Relaxed point defects in Mg2Sn2As3P (C2)

Each is one defect in a periodic cell, named by the atoms that it adds and removes. Nearby atoms may have rearranged, and its site needn't be the most stable one. Unless it was free, the lattice is the bulk crystal's, which may come from another functional.

One interstitial Fe atom (As24FeMg16P8Sn16, net moment 2.9 μB), relaxed in r2SCAN+rVV10 with the lattice free:
65
Lattice="0.006 -12.1065 -0.0032 -10.5372 -6.0495 -5.3712 15.977 12.0972 -5.3769" pbc="T T T"
Mg 3.488 -6.14 -10.032
Mg 3.443 0.09 -9.984
Fe 3.809 -2.988 -9.825
As 1.581 -4.426 -9.386
Sn -0.543 -5.977 -8.729
Sn 6.167 -2.988 -8.692
Sn 6.061 3.073 -8.712
P 10.719 1.507 -8.051
P 4.077 4.506 -8.054
P 10.707 7.535 -8.056
P 3.988 -1.512 -8.029
Sn 2.089 -9.031 -7.402
Sn 8.745 0.061 -7.395
Sn 8.749 6.087 -7.396
Sn 2.006 -2.926 -7.264
As -6.563 -10.56 -6.684
As 0.081 -7.528 -6.705
As -6.564 -4.499 -6.706
As 6.725 -4.535 -6.686
As -0.045 -1.463 -6.662
As 13.318 -1.496 -6.725
As 6.716 1.547 -6.704
As 13.431 4.491 -6.61
Mg -1.958 -9.061 -6.17
Mg 4.685 -6.062 -6.128
Mg -2.012 -3.071 -6.091
Mg 11.3 -3.038 -6.13
Mg 4.72 0.005 -6.095
Mg 11.338 3.009 -6.101
As -3.943 -13.576 -5.381
As -3.915 -7.525 -5.379
As 9.351 -1.476 -5.383
As 2.717 1.53 -5.389
As 9.357 4.553 -5.369
As 2.724 -4.513 -5.336
Mg -5.876 -9.088 -4.636
Mg 0.726 -6.061 -4.646
Mg -5.89 -3.057 -4.634
Mg 7.366 -3.021 -4.648
Mg 0.728 -0.005 -4.637
Mg 7.364 3.012 -4.631
As -7.858 -13.553 -4.056
As -1.301 -10.56 -4.136
As 5.361 -7.526 -4.068
As 5.343 -1.486 -4.053
As 11.938 7.623 -4.05
As -7.891 -7.538 -4.027
As -1.274 -4.504 -4.038
Sn -3.302 -12.051 -3.358
Sn 3.357 -9.041 -3.369
Sn -3.28 -6.028 -3.308
Sn 3.332 -2.972 -3.317
Sn 9.934 6.105 -3.345
P 1.392 -7.578 -2.714
P 7.959 -4.556 -2.714
P 1.348 -1.521 -2.688
P 7.974 1.489 -2.693
Sn -0.562 -9.062 -2.15
Sn 5.989 -6 -2.043
Sn -0.629 -2.967 -2.036
Sn 6 0.05 -2.036
Mg 1.96 -6.069 -0.747
Mg 2.027 -0.062 -0.734
As 0.022 -10.592 -0.089
As 0.008 -4.49 -0.004
